Relaxed structures: amorphous Ta57Ti28W15 oxide

A learned potential made each cell by melting and quenching, and DFT then relaxed it at 0 K.

A cell of the glass, with its volume free (O68Ta16Ti8W4), relaxed in r2SCAN+rVV10:
96
Lattice="11.0369 0 0 0 11.0369 0 0 0 11.0369" pbc="T T T"
Ta 6.313 4.092 0.139
Ti 6.862 1.073 0.203
O 7.87 5.136 0.227
O 5.174 0.269 0.585
Ta 0.365 4.38 0.758
O 11.018 6.29 0.978
Ti 4.055 9.619 1.038
O 3.686 2.262 1.226
O 5.046 5.134 1.222
O 0.627 10.894 1.192
O 10.222 8.839 1.615
O 7.841 0.632 1.673
O 6.26 2.719 1.676
O 1.082 2.934 1.686
Ti 2.073 1.271 1.771
O 3.881 7.918 1.92
O 9.833 4.198 2.036
O 3.181 10.795 2.082
Ta 4.591 6.363 2.587
O 8.683 6.875 2.686
Ta 4.85 2.186 2.836
W 10.923 10.002 2.789
O 7.299 9.515 3.222
W 9.219 5.297 3.299
O 1.043 0.488 3.372
O 7.449 4.773 3.437
O 6.096 6.961 3.355
O 5.652 0.642 3.489
O 9.55 10.834 3.537
Ta 7.607 0.418 3.57
O 2.952 2.065 3.568
O 3.562 5.678 4.013
Ti 7.536 8.001 4.019
O 0.433 8.812 3.997
O 10.775 5.854 4.13
O 5.37 3.443 4.166
O 7.785 2.175 4.285
Ta 1.762 1.346 4.942
Ta 7.068 3.798 5.115
O 9.125 4.212 5.139
O 9.072 7.756 5.06
O 0.184 2.22 5.329
O 7.653 10.959 5.526
O 1.769 7.084 5.601
Ta 10.853 7.383 5.589
O 6.539 8.347 5.59
O 1.598 4.289 5.655
O 1.802 10.664 5.692
Ta 2.954 5.657 5.867
O 6.824 5.594 6.068
O 3.304 1.673 6.156
Ta 10.822 4.035 6.179
O 4.12 4.131 6.569
O 4.339 6.771 6.644
O 6.372 2.994 6.685
O 10.594 5.884 6.736
Ta 6.129 7.157 6.911
O 10.977 8.751 6.895
W 4.552 2.472 7.18
Ti 1.431 9.734 7.205
Ta 7.373 0.171 7.312
O 5.581 0.816 7.399
O 8.613 1.463 7.835
O 10.76 3.184 7.792
O 2.262 5.529 7.889
O 2.728 8.75 7.941
O 7.975 9.56 7.95
O 5.515 8.781 8.172
O 1.18 0.012 8.403
O 8.48 4.244 8.421
O 7.22 7.117 8.582
O 3.756 2.559 8.758
Ta 9.327 2.673 9.165
Ti 3.985 9.162 9.208
O 4.069 10.971 9.262
Ti 7.963 5.615 9.433
O 6.068 4.864 9.517
W 2.344 6.157 9.55
O 9.601 6.479 9.639
Ta 7.044 8.979 9.621
O 3.841 7.042 9.773
O 7.18 10.922 9.85
O 1.019 7.268 9.851
O 10.271 1.155 10.027
O 10.815 9.358 10.126
Ta 0.634 0.003 10.22
O 5.604 2.364 10.346
O 10.521 3.777 10.347
Ti 4.032 1.359 10.414
O 7.964 2.594 10.525
O 5.461 8.93 10.713
O 2.126 1.173 10.786
O 8.339 8.326 10.808
O 2.823 9.424 10.828
O 2.081 4.889 10.855
Ta 10.248 7.696 10.89

A cell of the glass, with its volume free (O71Ta16Ti8W5), relaxed in r2SCAN+rVV10:
100
Lattice="11.1471 0 0 0 11.1471 0 0 0 11.1471" pbc="T T T"
Ta 6.264 4.005 0.068
O 4.438 4.355 0.052
O 4.727 7.237 0.053
O 6.386 0.329 0.211
O 7.92 2.715 0.185
O 7.225 8.311 0.258
O 2.007 3.561 0.413
O 8.829 0.434 0.604
O 9.525 6.944 0.831
O 2.606 8.443 0.785
O 10.387 2.915 0.919
O 2.195 6.012 0.87
O 3.922 1.579 1.041
Ti 7.55 9.96 1.035
O 7.254 5.338 1.248
Ta 4.652 11 1.151
Ta 3.426 3.355 1.582
Ta 3.83 6.65 1.574
O 5.752 3.1 1.85
O 0.422 8.531 1.898
Ta 9.061 1.817 2.006
O 8.846 9.425 2.119
O 5.976 9.861 2.146
O 3.268 10.452 2.258
Ti 9.917 7.998 2.382
O 4.024 5.009 2.478
O 0.254 4.72 2.612
Ta 2.019 9.036 2.737
O 7.516 1.053 2.843
O 8.22 3.532 2.846
O 3.824 7.999 2.939
O 6.071 6.819 2.959
O 10.42 1.287 3.086
O 2.32 3.101 3.134
O 8.803 6.613 3.215
Ta 7.34 5.37 3.252
Ta 6.47 2.511 3.597
O 1.114 10.481 3.637
Ti 5.685 8.417 3.88
O 4.964 1.421 3.987
W 0.853 3.954 4.025
O 6.068 4.294 4.196
O 1.746 7.889 4.242
O 10.163 8.3 4.283
O 7.386 8.651 4.459
O 4.736 9.927 4.843
Ta 0.296 0.459 4.855
O 10.289 4.02 4.858
O 0.819 2.212 5.014
O 1.587 5.268 4.998
Ti 8.728 7.556 4.987
O 9.496 0.247 5.075
O 8.059 5.576 5.216
O 7.66 2.549 5.264
O 2.776 0.599 5.445
O 5.236 7.612 5.515
W 4.49 0.488 5.607
O 6.739 0.264 5.695
Ti 1.95 6.993 5.787
Ta 8.994 4.145 6.226
W 8.292 0.939 6.263
O 0.553 10.626 6.509
O 4.945 2.082 6.603
O 2.729 8.687 6.573
O 3.309 6.136 6.702
O 9.459 2.314 6.848
O 8.957 7.826 6.839
Ta 4.632 8.795 6.851
O 0.608 7.382 6.999
O 8.908 10.576 7.318
O 4.6 10.669 7.266
O 9.927 5.28 7.385
O 7.504 3.964 7.515
O 6.702 8.973 7.607
Ti 0.972 9.244 7.626
Ta 6.01 2.98 7.889
O 7.272 1.262 8.083
O 5.045 4.529 8.137
W 8.364 9.102 8.196
Ti 10.353 6.86 8.29
Ti 3.79 5.83 8.353
O 4.501 7.847 8.524
O 10.519 8.893 8.512
O 2.637 4.468 8.922
O 2.087 9.369 9.089
O 8.65 7.434 9.275
O 9.384 1.82 9.484
O 0.168 6.253 9.639
O 2.634 6.726 9.647
O 0.3 3.706 9.686
O 8.023 10.248 9.711
O 6.073 2.515 9.797
Ta 7.645 1.064 10.068
O 6.671 5.431 10.061
Ta 3.367 8.481 10.213
O 9.1 4.91 10.292
Ta 1.64 5.122 10.347
W 9.882 3.324 10.404
O 4.247 10.14 10.703
Ta 8 6.65 10.969

A cell of the glass, with its volume free (O68Ta16Ti8W4), relaxed in r2SCAN+rVV10:
96
Lattice="10.9961 0 0 0 10.9961 0 0 0 10.9961" pbc="T T T"
O 4.043 3.138 0.057
O 9.668 8.249 0.186
Ta 3.076 9.686 0.272
O 5.611 1.025 0.374
Ta 2.624 6.345 0.38
O 6.149 7.848 0.372
O 6.671 3.763 0.639
Ta 10.64 1.662 0.785
O 8.555 5.685 0.836
O 10.181 3.529 0.854
O 1.069 7.236 0.855
Ti 7.277 0.469 1.05
O 3.031 0.727 1.008
O 8.561 1.789 1.262
Ta 4.939 4.418 1.312
Ta 10.985 8.919 1.325
O 4.645 9.59 1.272
O 10.392 10.703 1.29
Ta 8.385 3.895 1.436
O 3.089 4.975 1.606
O 3.562 7.451 1.932
O 7.634 9.925 1.922
W 5.302 7.817 1.957
O 1.85 9.678 1.997
O 5.69 5.989 2.239
O 0.743 1.681 2.334
Ta 2.265 0.468 2.719
O 5.09 3.217 2.791
O 6.474 0.893 2.998
O 10.434 8.352 3.113
O 8.214 4.014 3.256
O 1.82 6.707 3.408
O 5.938 8.614 3.441
O 3.923 0.017 3.594
O 2.932 2.201 3.629
Ta 7.203 10.167 3.793
Ta 4.895 1.659 3.88
O 8.891 0.141 4.141
O 9.181 6.192 4.297
O 1.279 4.239 4.417
O 1.167 0.391 4.48
O 8.148 8.703 4.699
W 9.721 7.823 4.808
Ti 1.483 2.403 4.872
W 1.827 5.876 4.88
Ti 8.19 4.61 5.054
O 6.056 10.602 5.238
Ta 10.36 0.242 5.259
O 10.674 2.252 5.334
O 6.574 5.397 5.423
O 3.586 5.945 5.415
O 0.434 6.933 5.526
O 5.059 2.245 5.622
O 10.591 9.42 5.607
O 8.046 2.947 5.706
O 5.416 8.062 6.193
O 2.372 2.25 6.367
O 9.575 4.725 6.525
Ta 5.24 6.237 6.481
O 9.327 7.366 6.663
O 9.643 0.721 6.956
Ti 9.401 2.788 6.957
Ta 5.548 9.905 7.035
O 4.234 0.172 7.149
O 1.404 5.327 7.06
Ti 4.076 2.187 7.232
O 4.134 4.082 7.449
Ta 10.627 6.243 7.465
O 7.127 10.655 7.689
O 0.08 2.972 7.998
O 6.146 5.994 8.099
O 3.834 6.663 8.069
O 0.663 7.763 8.144
O 1.104 10.926 8.062
Ti 2.845 5.179 8.21
O 8.394 2.257 8.387
Ta 8.588 0.342 8.73
O 5.34 8.851 8.676
O 9.642 9.695 8.697
O 5.318 1.914 8.824
Ti 0.393 9.405 8.825
Ta 0.95 1.648 8.903
O 2.857 2.089 8.859
O 9.958 5.89 9.174
Ta 5.514 7.179 9.539
O 7.481 7.246 9.549
O 10.235 1.023 9.849
O 3.644 10.775 9.842
O 2.107 5.295 9.869
W 4.305 1.546 10.251
O 7.741 0.005 10.36
Ti 8.909 6.767 10.428
O 3.444 7.96 10.409
O 1.11 9.526 10.567
O 4.69 5.76 10.708
O 1.202 2.066 10.752

A cell of the glass, with its volume free (O68Ta16Ti8W4), relaxed in r2SCAN+rVV10:
96
Lattice="11.1835 0 0 0 11.1835 0 0 0 11.1835" pbc="T T T"
O 4.006 3.272 0.098
Ti 3.695 8.981 0.234
O 1.993 1.178 0.32
Ta 2.047 3.245 0.43
O 5.436 8.233 0.48
W 6.816 7.025 0.57
Ta 5.62 3.668 0.845
O 8.375 5.816 0.803
O 2.066 5.096 0.923
O 4.078 10.692 0.913
Ta 9.735 4.585 1.037
O 7.907 10.556 1.046
O 5.768 5.651 1.096
W 1.232 6.77 1.14
O 2.909 7.599 1.171
O 0.234 3.134 1.269
O 6.358 2.031 1.376
Ta 8.147 1.309 1.511
O 7.708 8.036 1.773
O 8.711 3.245 1.855
O 10.966 5.737 1.928
Ta 2.985 0.525 2.105
O 9.959 0.984 2.18
O 2.66 2.536 2.265
O 0.641 8.168 2.327
O 5.037 3.853 2.645
Ti 0.224 1.838 2.663
Ta 7.66 9.824 2.756
O 1.3 0.299 2.899
O 3.244 9.75 3.107
O 7.506 0.452 3.223
O 5.928 9.025 3.397
O 9.382 9.414 3.368
O 4.02 1.053 3.669
Ti 3.797 3.387 3.802
Ta 10.884 8.394 3.929
O 2.914 5.031 3.999
O 11.18 2.758 4.222
W 4.369 9.127 4.335
O 9.901 6.906 4.43
O 2.477 2.432 4.921
O 1.302 7.308 4.961
O 4.045 7.438 4.96
O 5.012 3.601 5.222
O 0.155 9.695 5.215
O 4.924 10.462 5.357
Ta 3.238 0.626 5.512
Ta 2.625 6.059 5.522
O 2.66 9.876 5.756
O 7.567 10.11 5.794
Ta 0.793 2.662 5.955
Ti 9.647 6.554 6.229
O 7.866 7.023 6.231
O 10.365 1.423 6.337
O 1.698 4.465 6.356
O 10.134 4.826 6.483
O 1.654 1.048 6.601
O 4.395 1.433 6.633
Ta 1.15 8.924 6.709
O 3.887 5.441 6.984
O 10.787 7.807 6.97
Ta 5.208 3.807 7.055
O 2.434 7.51 7.207
W 7.357 10.315 7.493
O 6.47 5.091 7.664
O 5.461 7.608 7.744
O 6.361 2.461 7.824
O 0.21 3.042 7.891
Ta 7.179 6.827 7.977
O 5.691 10.769 7.993
Ta 10.072 1.569 8.143
O 8.473 0.423 8.151
O 3.882 3.204 8.303
O 7.846 8.796 8.267
O 1.169 9.929 8.276
O 9.08 6.171 8.359
Ti 3.813 7.288 8.448
O 8.941 3.073 8.506
Ti 2.429 4.598 8.467
Ta 10.298 4.723 8.495
Ti 4.798 1.233 8.561
O 0.787 5.515 8.582
O 3.22 0.494 9.121
O 3.362 5.814 9.437
O 11.123 0.781 9.517
Ti 7.328 2.461 9.597
O 3.716 8.635 9.622
O 1.807 3.437 9.797
Ta 1.621 11.081 9.855
O 5.823 1.424 9.996
O 7.092 6.959 9.973
O 10.169 4.4 10.413
O 6.833 3.916 10.487
O 8.44 1.602 10.785
O 0.575 7.165 10.813
O 1.843 9.752 11.074

A cell of the glass, with its volume free (O68Ta16Ti8W4), relaxed in r2SCAN+rVV10:
96
Lattice="10.8901 0 0 0 10.8901 0 0 0 10.8901" pbc="T T T"
O 4.36 6.199 0.04
Ti 10.761 9.548 0.148
O 6.655 7.128 0.222
O 0.497 0.659 0.317
O 5.751 1.078 0.38
O 3.203 0.04 0.676
O 2.015 6.105 0.713
O 1.684 8.645 0.664
O 8.636 1.308 0.77
W 5.607 5.325 0.919
O 4.599 8.657 0.9
Ta 10.262 2.19 1.148
Ti 4.244 1.858 1.226
O 4.858 3.747 1.309
Ta 9.077 5.575 1.519
O 7.346 9.775 1.529
O 1.295 3.567 1.658
Ta 2.961 9.356 1.765
O 9.464 3.784 1.896
O 10.18 9.305 1.869
O 10.805 6.142 2.001
O 7.239 5.14 2.122
W 1.545 5.183 2.249
Ti 5.965 8.83 2.209
O 8.484 7.2 2.533
O 5.487 6.873 2.557
O 3.254 1.467 2.792
O 0.057 1.626 2.873
O 3.288 5.255 2.88
O 4.751 10.04 2.913
O 5.682 1.897 3.024
O 2.982 7.818 3.065
O 1.739 10.077 3.129
Ta 8.94 9.081 3.299
O 8.819 0.001 3.755
Ti 7.133 6.426 3.767
Ti 1.557 1.177 3.929
O 8.06 2.433 3.924
O 7.019 8.566 3.866
O 0.915 5.06 4.043
O 5.674 4.888 4.06
Ta 4.613 0.772 4.227
Ta 4.173 6.489 4.172
Ta 6.388 3.175 4.45
O 8.389 5.623 4.713
Ti 2.274 9.055 4.674
O 2.146 2.665 4.769
W 9.402 1.427 4.897
O 9.777 8.563 4.851
O 2.981 0.124 4.973
O 1.216 7.618 5.034
O 3.916 8.262 5.129
O 0.215 0.723 5.183
O 5.886 6.942 5.266
O 5.716 10.474 5.277
O 5.098 2.2 5.438
O 9.942 3.237 5.39
Ti 1.891 4.32 5.396
O 3.341 5.49 5.5
Ta 5.677 8.779 6.037
O 7.305 3.676 6.077
O 8.6 0.913 6.316
Ta 8.947 4.576 6.326
Ta 0.016 7.939 6.486
O 1.687 9.532 6.477
O 10.057 6.304 6.632
O 1.276 4.193 7.04
O 7.252 8.977 7.017
O 4.469 8.993 7.461
O 9.95 9.381 7.467
O 9.674 3.698 7.938
O 7.87 5.378 7.877
O 1.277 7.663 8.022
Ta 2.634 9.352 8.125
Ta 8.371 9.626 8.422
O 3.337 0.147 8.698
O 1.325 2.016 8.725
Ta 0.436 3.707 8.735
O 5.841 6.852 8.73
O 7.714 0.474 8.974
O 8.363 7.763 9.032
O 1.05 5.371 9.398
W 7.475 6.224 9.371
O 1.255 9.967 9.438
O 3.246 8.039 9.513
O 6.384 9.438 9.851
Ta 2.134 0.881 10.005
Ta 1.496 7.101 10.025
Ti 5.228 8.002 10.069
O 6.523 4.725 10.349
O 10.696 7.783 10.323
O 9.13 9.888 10.298
O 10.615 3.135 10.454
O 8.928 5.662 10.563
Ta 7.304 0.156 10.841
O 3.135 2.361 10.775

A cell of the glass, with its volume free (O68Ta16Ti8W4), relaxed in r2SCAN+rVV10:
96
Lattice="10.8501 0 0 0 10.8501 0 0 0 10.8501" pbc="T T T"
O 0.215 6.484 0.196
Ti 2.681 3.676 0.395
O 5.886 5.589 0.357
Ta 9.509 7.931 0.441
O 6.337 8.15 0.407
Ta 7.994 1.83 0.508
O 8.495 6.141 0.504
O 3.719 7.519 0.459
O 6.52 2.93 1.238
O 7.032 0.393 1.432
O 10.652 4.384 1.431
O 4.709 9.816 1.419
O 3.377 2.347 1.535
O 2.341 5.113 1.545
Ta 2.899 9.24 1.482
O 9.449 1.794 1.692
O 8.557 9.013 1.729
Ta 6.535 9.496 1.775
Ta 7.027 5.032 1.861
O 1.758 7.799 2.025
Ta 0.862 6.079 2.288
Ti 5.036 2.577 2.396
O 10.055 7.236 2.492
O 2.227 10.687 2.508
O 8.464 4.169 2.741
O 6.911 6.625 2.806
O 1.018 2.286 3.039
Ta 10.098 3.085 3.008
O 5.616 4.395 3.018
O 4.751 1.051 3.199
Ta 2.696 1.469 3.344
O 3.825 8.772 3.471
Ti 8.894 8.404 3.583
O 6.884 9.016 3.564
O 3.714 3.203 3.749
O 0.232 4.718 3.742
O 1.609 6.56 4.247
O 4.371 6.475 4.421
O 9.793 9.657 4.386
Ti 6.402 7.165 4.603
O 9.597 2.38 4.688
W 2.914 7.88 4.687
O 1.58 9.168 4.754
Ta 4.541 4.552 4.888
O 8.266 7.363 5.026
O 2.641 1.181 5.195
O 6.467 5.49 5.324
O 2.697 4.528 5.442
O 5.884 3.159 5.51
Ta 0.861 4.934 5.645
O 5.935 8.405 5.917
Ti 0.212 9.627 5.857
O 9.91 5.567 6.025
O 0.336 0.743 6.235
O 3.479 8.195 6.346
O 10.512 8.099 6.447
O 0.458 3.314 6.472
W 9.715 1.953 6.602
O 8.266 3.238 6.785
O 8.658 0.541 6.883
W 6.68 4.154 6.901
O 4.684 4.826 6.881
Ta 2.343 0.852 7.048
Ta 9.003 6.911 7.013
O 1.383 6.028 7.187
O 3.997 10.848 7.23
Ta 5.123 9.285 7.332
O 1.67 9.831 7.327
O 8.117 8.555 7.434
O 7.52 5.721 7.566
O 2.746 2.671 7.844
O 6.44 10.416 7.996
O 10.191 2.168 8.348
O 5.955 3.442 8.388
O 10.212 10.059 8.489
Ti 4.03 4.1 8.573
Ta 8.3 10.078 8.561
O 9.965 6.799 8.705
O 1.459 0.874 8.861
Ti 1.025 2.89 8.947
O 5.094 8.257 8.89
Ta 0.982 6.223 8.985
O 1.719 7.936 9.127
O 10.686 4.475 9.222
O 4.361 5.856 9.167
Ta 1.095 9.783 9.277
O 2.201 4.651 9.397
O 8.156 0.764 9.841
O 8.409 8.809 10.002
O 4.2 3.45 10.277
W 5.1 7.03 10.357
O 8.489 3.531 10.605
O 1.26 2.66 10.691
O 2.447 9.999 10.679
Ti 9.723 4.835 10.768
O 0.006 9.142 10.812
